Relaxed structures from a DFT study of a free-standing (10-10) film of 12 cation layers cut from α (corundum, R-3c) Al2O3; indexed on a 4.8 × 4.8 × 13.0 Å cell, with 3 NH3 taken up on each face per 62 Å² cell

They can include metastable forms, forms that only their symmetry keeps from distorting, and reference structures, such as a clean host or a free molecule. Many lattices were held, and may come from another functional. Learned potentials proposed many of the starting structures, and made any amorphous part.

A film (48 Al, 18 H, 6 N and 72 O atoms), relaxed in r2SCAN+rVV10:
144
Lattice="4.7496 0 0 0 12.9631 0 0 0 33.7" pbc="T T F"
H 3.207 0.174 6.989
H 2.93 1.783 7.149
H 1.838 9.061 7.328
N 3.263 0.958 7.632
H 3.429 8.806 7.634
H 0.702 11.82 7.899
H 4.239 1.057 7.976
O 1.665 11.81 7.962
H 4.101 2.966 8.125
N 2.514 8.899 8.069
H 4.698 4.309 8.749
O 1.695 5.702 8.656
N 4.055 3.535 8.957
Al 2.349 7.289 9.149
Al 2.305 0.176 9.237
Al 2.257 10.535 9.246
H 4.691 10.631 9.216
O 0.542 9.84 9.294
O 3.719 11.842 9.28
O 0.737 1.068 9.352
Al 2.492 4.418 9.506
O 4.061 7.422 9.53
Al 0.027 2.382 10.505
O 1.583 11.89 10.549
O 3.274 1.145 10.553
Al 4.697 12.735 10.584
O 1.599 3.367 10.657
O 1.433 7.601 10.695
Al 4.678 8.876 10.662
O 3.231 5.355 10.773
Al 4.672 6.376 10.847
O 3.028 9.707 10.78
O 0.728 1.124 11.879
Al 2.393 1.913 11.989
O 3.825 3.209 12.011
Al 2.333 11.072 12.009
Al 2.385 4.567 12.139
O 4.003 7.615 12.052
Al 2.333 8.449 12.096
O 0.872 9.73 12.064
O 3.983 11.921 12.121
O 0.751 5.437 12.181
O 1.642 3.253 13.27
O 3.064 9.758 13.322
Al 4.746 0.267 13.358
Al 4.737 4.07 13.396
Al 4.717 10.587 13.412
O 1.426 11.908 13.394
O 3.091 1.092 13.494
O 3.307 5.406 13.481
Al 4.745 6.743 13.509
O 1.639 7.579 13.572
O 0.733 5.414 14.698
O 4.008 11.9 14.661
O 0.911 1.102 14.755
Al 2.367 2.405 14.767
Al 2.37 6.267 14.834
O 3.814 7.583 14.843
Al 2.356 8.915 14.815
Al 2.362 12.732 14.759
O 4.013 3.25 14.883
O 0.705 9.744 14.913
O 3.093 1.093 16.019
Al 4.741 1.931 16.131
O 1.447 3.259 16.146
O 1.631 7.584 16.085
Al 4.738 11.065 16.149
Al 4.74 4.575 16.169
Al 4.736 8.432 16.201
O 3.28 9.743 16.18
O 3.095 5.422 16.301
O 1.637 11.901 16.258
O 4.006 3.258 17.399
O 0.716 9.742 17.443
Al 2.366 0.248 17.498
Al 2.361 4.104 17.531
O 3.822 11.899 17.52
O 0.721 1.095 17.615
O 0.905 5.42 17.554
Al 2.361 6.749 17.569
Al 2.365 10.577 17.552
O 4.009 7.586 17.681
O 3.088 5.429 18.817
O 1.647 11.898 18.787
O 3.287 1.097 18.857
Al 4.731 2.412 18.866
Al 4.735 6.274 18.933
O 1.441 7.577 18.945
Al 4.74 8.91 18.941
Al 4.746 12.728 18.886
O 1.618 3.265 19.002
O 3.094 9.741 19.039
O 0.712 1.1 20.128
Al 2.356 1.936 20.191
O 3.794 3.273 20.219
O 4.011 7.587 20.206
Al 2.364 4.609 20.304
Al 2.356 8.411 20.343
O 0.926 9.733 20.307
Al 2.384 11.054 20.288
O 0.71 5.426 20.43
O 4.037 11.884 20.378
O 1.599 3.241 21.519
Al 0.018 0.229 21.605
O 3.097 1.064 21.648
Al 4.715 4.111 21.561
O 3.118 9.721 21.579
O 1.479 11.912 21.637
O 3.276 5.47 21.689
Al 4.708 6.765 21.711
Al 0.019 10.569 21.692
O 1.624 7.555 21.821
Al 2.427 2.302 22.853
O 3.869 3.323 22.927
O 4.071 11.935 22.92
O 0.917 1.078 23.005
O 0.751 5.312 23.043
Al 2.422 12.766 23.038
O 3.827 7.534 23.148
Al 2.403 8.907 23.116
Al 2.324 6.297 23.195
O 0.768 9.752 23.151
O 3.038 1.256 24.17
Al 4.607 4.261 24.194
O 1.614 7.611 24.348
O 3.382 9.8 24.42
O 1.807 11.802 24.407
Al 0.046 8.503 24.464
H 2.408 11.011 24.484
Al 0.092 11.107 24.455
Al 0.001 1.39 24.552
N 3.045 5.144 24.743
O 0.654 2.977 25.045
H 2.401 4.371 24.952
H 2.999 5.714 25.575
N 4.585 12.744 25.632
H 2.861 7.622 25.723
O 0.684 9.833 25.739
H 1.648 9.823 25.802
N 3.836 7.722 26.068
H 3.67 12.836 26.067
H 0.511 12.581 26.373
H 4.169 6.896 26.551
H 3.891 8.506 26.711

A film (48 Al, 18 H, 6 N and 72 O atoms), relaxed in r2SCAN+rVV10:
144
Lattice="4.7496 0 0 0 12.9631 0 0 0 33.8" pbc="T T F"
H 3.222 0.154 7.005
H 2.945 1.764 7.163
H 1.85 9.044 7.344
N 3.277 0.939 7.648
H 3.441 8.789 7.649
H 0.715 11.802 7.915
H 4.252 1.038 7.992
O 1.678 11.791 7.978
H 4.115 2.948 8.14
N 2.526 8.881 8.085
O 1.709 5.684 8.671
H 4.712 4.291 8.765
N 4.068 3.517 8.972
Al 2.361 7.271 9.165
H 4.703 10.614 9.232
Al 2.317 0.157 9.252
O 0.554 9.823 9.31
Al 2.269 10.516 9.262
O 3.731 11.824 9.296
O 0.749 1.049 9.368
Al 2.506 4.401 9.521
O 4.073 7.406 9.546
Al 0.039 2.364 10.52
O 3.286 1.127 10.568
O 1.594 11.872 10.565
Al 4.709 12.717 10.599
O 1.612 3.349 10.672
O 1.445 7.583 10.711
Al 4.689 8.859 10.678
O 3.243 5.338 10.788
O 3.04 9.689 10.796
Al 4.684 6.359 10.863
O 0.739 1.106 11.895
Al 2.405 1.896 12.004
O 3.836 3.191 12.026
Al 2.343 11.055 12.025
O 4.014 7.598 12.068
Al 2.344 8.432 12.111
O 0.883 9.713 12.08
O 3.994 11.903 12.137
Al 2.396 4.551 12.154
O 0.762 5.42 12.197
O 1.652 3.236 13.285
O 3.074 9.741 13.338
Al 0.006 0.25 13.372
Al 4.748 4.053 13.41
Al 4.727 10.57 13.428
O 1.436 11.891 13.41
O 3.101 1.074 13.509
O 3.317 5.39 13.496
Al 0.005 6.726 13.525
O 1.649 7.563 13.588
O 0.743 5.397 14.713
O 4.017 11.883 14.677
O 0.92 1.085 14.77
Al 2.376 2.387 14.781
Al 2.38 6.25 14.849
Al 2.365 8.898 14.831
Al 2.371 12.715 14.775
O 4.023 3.232 14.896
O 3.824 7.565 14.86
O 0.714 9.727 14.931
O 3.101 1.075 16.034
Al 0 1.913 16.144
O 1.64 7.567 16.102
O 1.457 3.242 16.158
Al 0.001 4.558 16.183
Al 4.745 8.414 16.22
O 3.289 9.725 16.196
Al 4.745 11.048 16.165
O 3.105 5.404 16.314
O 1.645 11.883 16.273
O 4.016 3.24 17.411
Al 2.373 0.23 17.513
Al 2.371 4.086 17.541
O 0.723 9.723 17.461
O 3.828 11.881 17.536
O 0.728 1.077 17.628
O 0.914 5.404 17.569
Al 2.369 6.731 17.585
Al 2.372 10.559 17.567
O 4.018 7.569 17.701
O 3.098 5.412 18.827
O 1.653 11.879 18.802
O 3.294 1.079 18.869
Al 4.74 2.392 18.877
Al 0.001 12.709 18.903
O 1.628 3.247 19.012
Al 4.744 6.257 18.95
O 1.45 7.559 18.967
Al 4.745 8.895 18.961
O 3.098 9.723 19.054
O 0.719 1.082 20.141
Al 2.364 1.914 20.208
O 3.805 3.257 20.223
O 4.018 7.571 20.231
Al 2.372 4.582 20.304
O 0.929 9.711 20.334
Al 2.389 11.043 20.304
O 0.726 5.414 20.442
Al 2.363 8.396 20.357
O 4.043 11.867 20.393
O 1.613 3.23 21.526
Al 0.02 0.215 21.622
Al 4.73 4.09 21.565
O 3.12 9.711 21.582
O 3.1 1.048 21.661
O 3.289 5.452 21.682
Al 4.72 6.751 21.741
Al 0.025 10.554 21.728
O 1.481 11.889 21.657
O 1.631 7.55 21.876
Al 2.432 2.296 22.874
O 3.887 3.303 22.924
O 4.071 11.919 22.936
O 0.921 1.064 23.012
O 0.76 5.315 23.042
Al 2.389 8.932 23.094
Al 2.422 12.755 23.062
Al 2.374 6.219 23.165
O 3.811 7.52 23.174
O 0.746 9.72 23.205
O 3.043 1.243 24.178
Al 4.608 4.251 24.203
O 1.587 7.588 24.401
O 3.327 9.794 24.407
O 1.796 11.793 24.423
H 2.381 10.989 24.526
Al 0.084 11.102 24.483
Al 0.006 1.39 24.557
Al 4.655 8.479 24.607
N 3.096 5.198 24.73
O 0.672 2.967 25.033
H 2.431 4.534 25.134
H 2.167 7.619 25.2
H 3.305 5.917 25.442
N 4.585 12.763 25.649
O 3.822 7.48 25.897
N 0.633 9.812 25.872
H 1.621 9.821 26.103
H 3.679 12.872 26.099
H 0.525 12.605 26.377
H 0.108 9.863 26.737
H 4.056 7.712 26.795

A film (48 Al, 18 H, 6 N and 72 O atoms), relaxed in r2SCAN+rVV10:
144
Lattice="4.7496 0 0 0 12.9631 0 0 0 33.9" pbc="T T F"
H 3.305 0.628 6.984
H 2.193 11.738 7.111
H 1.834 8.989 7.475
H 3.11 2.118 7.647
H 3.434 8.739 7.749
N 3.34 1.154 7.848
H 0.691 11.783 7.77
N 1.683 11.798 7.984
H 4.315 1.147 8.224
N 2.527 8.835 8.201
O 1.796 5.633 8.733
H 4.659 4.007 8.777
O 3.997 3.45 9.214
Al 2.337 0.179 9.317
Al 2.377 7.235 9.281
H 4.718 10.612 9.316
O 0.556 9.812 9.416
Al 2.273 10.513 9.363
O 3.741 11.828 9.408
O 0.765 1.068 9.513
Al 2.54 4.396 9.678
O 4.089 7.381 9.667
O 3.293 1.127 10.696
Al 0.042 2.339 10.669
O 1.599 11.865 10.652
Al 4.717 12.704 10.699
O 1.598 3.354 10.778
O 1.451 7.562 10.825
Al 4.695 8.856 10.784
O 3.213 5.366 10.945
O 3.043 9.679 10.905
Al 4.675 6.358 11.008
O 0.745 1.105 12.027
Al 2.411 1.881 12.13
O 3.828 3.192 12.149
Al 2.346 11.054 12.122
O 4.02 7.6 12.197
Al 2.346 8.428 12.225
O 0.888 9.706 12.189
O 3.999 11.898 12.249
Al 2.385 4.551 12.299
O 0.751 5.411 12.33
O 1.648 3.231 13.409
Al 0.009 0.24 13.491
Al 4.742 4.05 13.54
O 3.076 9.737 13.453
Al 4.73 10.564 13.539
O 1.44 11.885 13.52
O 3.105 1.069 13.633
O 3.314 5.386 13.632
Al 0.005 6.726 13.656
O 1.651 7.558 13.709
O 0.742 5.395 14.842
O 4.02 11.878 14.793
O 0.922 1.077 14.891
Al 2.375 2.379 14.906
Al 2.368 8.897 14.947
Al 2.373 12.706 14.89
O 4.021 3.226 15.021
Al 2.378 6.25 14.979
O 3.824 7.564 14.986
O 0.715 9.723 15.047
O 3.103 1.07 16.155
O 1.641 7.564 16.225
Al 0.001 1.907 16.265
O 1.456 3.237 16.281
Al 0 4.554 16.31
Al 4.746 8.413 16.342
O 3.29 9.723 16.315
Al 4.747 11.045 16.281
O 3.105 5.401 16.44
O 1.647 11.878 16.391
O 4.016 3.236 17.534
Al 2.375 0.225 17.633
O 0.724 9.72 17.581
O 0.73 1.073 17.749
Al 2.372 4.082 17.664
O 0.915 5.401 17.693
Al 2.371 6.728 17.71
Al 2.374 10.556 17.686
O 3.831 11.877 17.654
O 4.019 7.567 17.823
O 1.655 11.876 18.921
O 3.296 1.075 18.99
Al 4.742 2.388 18.998
O 3.099 5.41 18.951
Al 0.003 12.706 19.022
O 1.629 3.243 19.133
Al 4.745 6.255 19.073
O 1.451 7.557 19.089
Al 4.747 8.893 19.082
O 3.1 9.72 19.174
O 0.721 1.079 20.261
Al 2.367 1.911 20.329
O 3.807 3.254 20.344
Al 2.374 4.579 20.426
O 4.02 7.568 20.353
Al 2.391 11.04 20.424
Al 2.365 8.394 20.478
O 0.931 9.709 20.454
O 4.045 11.864 20.513
O 0.727 5.412 20.564
O 1.615 3.227 21.647
Al 0.022 0.212 21.742
Al 4.731 4.087 21.685
O 3.122 9.709 21.702
O 3.103 1.046 21.781
O 3.291 5.449 21.804
Al 0.028 10.552 21.848
O 1.484 11.886 21.776
Al 4.722 6.749 21.862
O 1.633 7.547 21.997
Al 2.434 2.294 22.995
O 3.889 3.301 23.045
O 0.924 1.061 23.132
O 4.074 11.917 23.055
O 0.762 5.313 23.163
Al 2.391 8.93 23.215
Al 2.425 12.752 23.181
Al 2.376 6.217 23.286
O 3.813 7.518 23.295
O 0.749 9.718 23.325
O 3.046 1.241 24.298
Al 4.612 4.249 24.324
O 1.589 7.586 24.522
O 3.33 9.792 24.527
O 1.798 11.792 24.542
H 2.384 10.988 24.645
Al 0.087 11.1 24.602
Al 0.009 1.387 24.677
Al 4.657 8.477 24.729
N 3.099 5.196 24.851
O 0.676 2.964 25.152
H 2.434 4.532 25.255
H 2.169 7.617 25.32
H 3.307 5.914 25.563
N 4.587 12.76 25.768
O 3.824 7.479 26.018
N 0.637 9.81 25.992
H 1.626 9.819 26.222
H 3.68 12.869 26.217
H 0.526 12.602 26.497
H 4.059 7.708 26.916
H 0.113 9.861 26.858
